Relaxed crystal structures

TiSn2O4 (P42/mbc), relaxed in r2SCANh:
{"group": "P4_2/mbc", "cell": {"a": 8.519, "c": 5.902}, "sites": [["Ti", "4d", 0, 0.5, 0.25], ["Sn", "8h", 0.148, 0.1636, 0], ["O", "8g", 0.3367, 0.8367, 0.25], ["O", "8h", 0.0979, 0.6185, 0]]}

CdTi8Sn15O32 (Cm), relaxed in r2SCANh:
{"group": "Cm", "cell": {"a": 16.797, "b": 11.836, "c": 11.847, "beta": 134.31}, "sites": [["Cd", "2a", 0, 0, 0], ["Ti", "4b", 0.2379, 0.127, 0.6048], ["Ti", "4b", 0.2404, 0.1245, 0.1214], ["Ti", "4b", 0.2414, 0.3751, 0.1052], ["Ti", "4b", 0.2485, 0.3771, 0.6237], ["Sn", "2a", 0.1416, 0, 0.7631], ["Sn", "2a", 0.3427, 0, 0.4773], ["Sn", "2a", 0.4865, 0, 0.2701], ["Sn", "2a", 0.4962, 0, 0.956], ["Sn", "2a", 0.6456, 0, 0.7555], ["Sn", "2a", 0.8426, 0, 0.4652], ["Sn", "2a", 0.9852, 0, 0.2438], ["Sn", "4b", 0.0053, 0.2371, 0.7891], ["Sn", "4b", 0.1507, 0.2597, 0.2805], ["Sn", "4b", 0.3347, 0.2391, 0.9469], ["Sn", "4b", 0.4825, 0.2591, 0.4444], ["O", "2a", 0.1247, 0, 0.4889], ["O", "2a", 0.2377, 0, 0.2261], ["O", "2a", 0.2482, 0, 0.0182], ["O", "2a", 0.346, 0, 0.7034], ["O", "2a", 0.637, 0, 0.5238], ["O", "2a", 0.7362, 0, 0.2103], ["O", "2a", 0.7529, 0, 0.0088], ["O", "2a", 0.8526, 0, 0.7267], ["O", "4b", 0.0795, 0.377, 0.9428], ["O", "4b", 0.0833, 0.1326, 0.9833], ["O", "4b", 0.1343, 0.253, 0.4931], ["O", "4b", 0.2292, 0.2437, 0.9922], ["O", "4b", 0.232, 0.1214, 0.7647], ["O", "4b", 0.242, 0.1283, 0.4454], ["O", "4b", 0.2451, 0.3719, 0.7846], ["O", "4b", 0.2515, 0.3778, 0.4611], ["O", "4b", 0.2599, 0.26, 0.2399], ["O", "4b", 0.35, 0.2456, 0.7336], ["O", "4b", 0.4073, 0.1247, 0.2863], ["O", "4b", 0.4092, 0.3739, 0.2564]]}

SrTi8Sn15O32 (Cm), relaxed in r2SCANh:
{"group": "Cm", "cell": {"a": 16.608, "b": 11.838, "c": 12.007, "beta": 133.58}, "sites": [["Sr", "2a", 0, 0, 0], ["Ti", "4b", 0.2371, 0.1236, 0.361], ["Ti", "4b", 0.239, 0.1242, 0.8617], ["Ti", "4b", 0.2412, 0.3738, 0.3638], ["Ti", "4b", 0.2468, 0.3755, 0.8649], ["Sn", "2a", 0.1443, 0, 0.514], ["Sn", "2a", 0.3265, 0, 0.2043], ["Sn", "2a", 0.4886, 0, 0.0164], ["Sn", "2a", 0.4932, 0, 0.7046], ["Sn", "2a", 0.6444, 0, 0.5136], ["Sn", "2a", 0.8397, 0, 0.211], ["Sn", "2a", 0.9909, 0, 0.7059], ["Sn", "4b", 0.0055, 0.2507, 0.5327], ["Sn", "4b", 0.1455, 0.2593, 0.0281], ["Sn", "4b", 0.3334, 0.2492, 0.6926], ["Sn", "4b", 0.4731, 0.2502, 0.1885], ["O", "2a", 0.1358, 0, 0.2789], ["O", "2a", 0.2246, 0, 0.9558], ["O", "2a", 0.2503, 0, 0.7645], ["O", "2a", 0.3476, 0, 0.4514], ["O", "2a", 0.6337, 0, 0.2662], ["O", "2a", 0.7331, 0, 0.9602], ["O", "2a", 0.7566, 0, 0.7644], ["O", "2a", 0.8524, 0, 0.4653], ["O", "4b", 0.074, 0.1252, 0.7009], ["O", "4b", 0.078, 0.3758, 0.6987], ["O", "4b", 0.1322, 0.2527, 0.2483], ["O", "4b", 0.2224, 0.1202, 0.1804], ["O", "4b", 0.2297, 0.2465, 0.7423], ["O", "4b", 0.2385, 0.1255, 0.5252], ["O", "4b", 0.2389, 0.3751, 0.5244], ["O", "4b", 0.2469, 0.2494, 0.9774], ["O", "4b", 0.2481, 0.3752, 0.2057], ["O", "4b", 0.3476, 0.2479, 0.4757], ["O", "4b", 0.4006, 0.3655, 0.0119], ["O", "4b", 0.402, 0.1225, 0.0235]]}

Ti7Sn16SiO32 (I222), relaxed in r2SCANh:
{"group": "I222", "cell": {"a": 11.72, "b": 11.979, "c": 12.011}, "sites": [["Ti", "2a", 0, 0, 0], ["Ti", "2b", 0.5, 0, 0], ["Ti", "2c", 0, 0, 0.5], ["Ti", "4e", 0.2497, 0, 0], ["Ti", "4f", 0.2521, 0, 0.5], ["Sn", "8k", 0.1209, 0.2629, 0.9042], ["Sn", "8k", 0.1232, 0.4055, 0.2546], ["Sn", "8k", 0.125, 0.0958, 0.2415], ["Sn", "8k", 0.1263, 0.2425, 0.5943], ["Si", "2d", 0, 0.5, 0], ["O", "4g", 0, 0.3494, 0], ["O", "4h", 0.5, 0.3369, 0], ["O", "4i", 0, 0, 0.1637], ["O", "4j", 0, 0.5, 0.3363], ["O", "8k", 0.1142, 0.4917, 0.8975], ["O", "8k", 0.1247, 0.1097, 0.0103], ["O", "8k", 0.125, 0.3911, 0.4896], ["O", "8k", 0.1274, 0.0104, 0.6084], ["O", "8k", 0.2494, 0.3368, 0.9979], ["O", "8k", 0.2487, 0.4993, 0.6645]]}

HfTi7Sn16O32 (I222), relaxed in r2SCAN:
{"group": "I222", "cell": {"a": 11.931, "b": 12.09, "c": 12.127}, "sites": [["Hf", "2a", 0, 0, 0], ["Ti", "2b", 0.5, 0, 0], ["Ti", "2c", 0, 0, 0.5], ["Ti", "2d", 0, 0.5, 0], ["Ti", "4e", 0.2542, 0, 0], ["Ti", "4f", 0.2502, 0, 0.5], ["Sn", "8k", 0.124, 0.406, 0.7425], ["Sn", "8k", 0.125, 0.2415, 0.4063], ["Sn", "8k", 0.1263, 0.26, 0.0942], ["Sn", "8k", 0.1281, 0.0933, 0.7544], ["O", "4g", 0, 0.337, 0], ["O", "4h", 0.5, 0.337, 0], ["O", "4i", 0, 0, 0.1719], ["O", "4j", 0, 0.5, 0.3367], ["O", "8k", 0.1232, 0.3916, 0.5101], ["O", "8k", 0.1252, 0.0112, 0.3927], ["O", "8k", 0.1251, 0.4897, 0.1079], ["O", "8k", 0.1323, 0.1118, 0.9891], ["O", "8k", 0.2491, 0.1627, 0.5007], ["O", "8k", 0.2491, 0.4987, 0.6634]]}

HgTi8Sn15O32 (Cm), relaxed in r2SCANh:
{"group": "Cm", "cell": {"a": 16.589, "b": 11.835, "c": 11.836, "beta": 133.32}, "sites": [["Hg", "2a", 0, 0, 0], ["Ti", "4b", 0.2129, 0.1285, 0.5387], ["Ti", "4b", 0.2134, 0.3748, 0.0377], ["Ti", "4b", 0.2167, 0.1243, 0.0563], ["Ti", "4b", 0.2224, 0.3794, 0.5562], ["Sn", "2a", 0.1165, 0, 0.7011], ["Sn", "2a", 0.3198, 0, 0.4119], ["Sn", "2a", 0.4647, 0, 0.206], ["Sn", "2a", 0.4653, 0, 0.8834], ["Sn", "2a", 0.6205, 0, 0.6946], ["Sn", "2a", 0.8158, 0, 0.3956], ["Sn", "2a", 0.9617, 0, 0.1897], ["Sn", "4b", 0.1244, 0.2588, 0.2168], ["Sn", "4b", 0.3084, 0.2405, 0.8749], ["Sn", "4b", 0.4552, 0.257, 0.3772], ["Sn", "4b", 0.4833, 0.2693, 0.7304], ["O", "2a", 0.0982, 0, 0.4232], ["O", "2a", 0.2168, 0, 0.1648], ["O", "2a", 0.2254, 0, 0.9536], ["O", "2a", 0.3202, 0, 0.6344], ["O", "2a", 0.6091, 0, 0.4567], ["O", "2a", 0.7087, 0, 0.1424], ["O", "2a", 0.7307, 0, 0.9463], ["O", "2a", 0.8215, 0, 0.6456], ["O", "4b", 0.0537, 0.3756, 0.878], ["O", "4b", 0.0602, 0.128, 0.9241], ["O", "4b", 0.108, 0.2514, 0.4265], ["O", "4b", 0.2054, 0.1213, 0.6973], ["O", "4b", 0.205, 0.2435, 0.9277], ["O", "4b", 0.2161, 0.3715, 0.7138], ["O", "4b", 0.2177, 0.1277, 0.3796], ["O", "4b", 0.2245, 0.3769, 0.3915], ["O", "4b", 0.233, 0.2603, 0.1718], ["O", "4b", 0.3233, 0.246, 0.6644], ["O", "4b", 0.3829, 0.1252, 0.2184], ["O", "4b", 0.3844, 0.3722, 0.1912]]}

Ti7Sn16GeO32 (I222), relaxed in r2SCANh:
{"group": "I222", "cell": {"a": 11.779, "b": 12.004, "c": 12.039}, "sites": [["Ti", "2a", 0, 0, 0], ["Ti", "2b", 0.5, 0, 0], ["Ti", "2c", 0, 0, 0.5], ["Ti", "4e", 0.2498, 0, 0], ["Ti", "4f", 0.2492, 0, 0.5], ["Sn", "8k", 0.1243, 0.2607, 0.9049], ["Sn", "8k", 0.1239, 0.4057, 0.2561], ["Sn", "8k", 0.1251, 0.0953, 0.2408], ["Sn", "8k", 0.125, 0.2429, 0.5946], ["Ge", "2d", 0, 0.5, 0], ["O", "4g", 0, 0.342, 0], ["O", "4h", 0.5, 0.3368, 0], ["O", "4i", 0, 0, 0.1634], ["O", "4j", 0, 0.5, 0.3369], ["O", "8k", 0.1208, 0.4897, 0.8933], ["O", "8k", 0.1248, 0.1089, 0.0106], ["O", "8k", 0.1251, 0.3914, 0.4901], ["O", "8k", 0.126, 0.0097, 0.6082], ["O", "8k", 0.2493, 0.4999, 0.6638], ["O", "8k", 0.25, 0.1633, 0.5001]]}

ZrTi7Sn16O32 (I222), relaxed in r2SCANh:
{"group": "I222", "cell": {"a": 11.906, "b": 12.064, "c": 12.109}, "sites": [["Zr", "2a", 0, 0, 0], ["Ti", "2b", 0.5, 0, 0], ["Ti", "2c", 0, 0, 0.5], ["Ti", "2d", 0, 0.5, 0], ["Ti", "4e", 0.2546, 0, 0], ["Ti", "4f", 0.2503, 0, 0.5], ["Sn", "8k", 0.1238, 0.406, 0.7422], ["Sn", "8k", 0.125, 0.2413, 0.4065], ["Sn", "8k", 0.1265, 0.2605, 0.0941], ["Sn", "8k", 0.1286, 0.093, 0.7543], ["O", "4g", 0, 0.3371, 0], ["O", "4h", 0.5, 0.3372, 0], ["O", "4i", 0, 0, 0.173], ["O", "4j", 0, 0.5, 0.3368], ["O", "8k", 0.1228, 0.3918, 0.5099], ["O", "8k", 0.1253, 0.0109, 0.3931], ["O", "8k", 0.125, 0.4899, 0.1076], ["O", "8k", 0.1338, 0.1119, 0.9891], ["O", "8k", 0.249, 0.1625, 0.5007], ["O", "8k", 0.2489, 0.4985, 0.6634]]}

CaTi8Sn15O32 (Cm), relaxed in r2SCANh:
{"group": "Cm", "cell": {"a": 16.869, "b": 11.837, "c": 11.973, "beta": 134.57}, "sites": [["Ca", "2a", 0, 0, 0], ["Ti", "4b", 0.2362, 0.1253, 0.1315], ["Ti", "4b", 0.2392, 0.1262, 0.6285], ["Ti", "4b", 0.2421, 0.3756, 0.1303], ["Ti", "4b", 0.2457, 0.3766, 0.6378], ["Sn", "2a", 0.1427, 0, 0.7804], ["Sn", "2a", 0.3365, 0, 0.4845], ["Sn", "2a", 0.4844, 0, 0.2866], ["Sn", "2a", 0.4965, 0, 0.9798], ["Sn", "2a", 0.6499, 0, 0.7814], ["Sn", "2a", 0.839, 0, 0.4846], ["Sn", "2a", 0.9856, 0, 0.2757], ["Sn", "4b", 0.0028, 0.2482, 0.8006], ["Sn", "4b", 0.1492, 0.2544, 0.2994], ["Sn", "4b", 0.3354, 0.2422, 0.9686], ["Sn", "4b", 0.4811, 0.2528, 0.4651], ["O", "2a", 0.1282, 0, 0.5225], ["O", "2a", 0.2243, 0, 0.2298], ["O", "2a", 0.2476, 0, 0.0345], ["O", "2a", 0.3473, 0, 0.7274], ["O", "2a", 0.6348, 0, 0.541], ["O", "2a", 0.7341, 0, 0.2314], ["O", "2a", 0.7534, 0, 0.0335], ["O", "2a", 0.8489, 0, 0.7316], ["O", "4b", 0.0791, 0.3775, 0.9673], ["O", "4b", 0.0803, 0.1341, 0.9828], ["O", "4b", 0.1337, 0.2522, 0.5145], ["O", "4b", 0.2316, 0.2486, 0.0138], ["O", "4b", 0.2349, 0.1237, 0.789], ["O", "4b", 0.2414, 0.1261, 0.4676], ["O", "4b", 0.2457, 0.376, 0.4737], ["O", "4b", 0.2509, 0.3761, 0.8078], ["O", "4b", 0.2548, 0.2551, 0.2546], ["O", "4b", 0.3497, 0.2471, 0.7505], ["O", "4b", 0.4037, 0.1238, 0.2996], ["O", "4b", 0.4075, 0.3748, 0.2883]]}
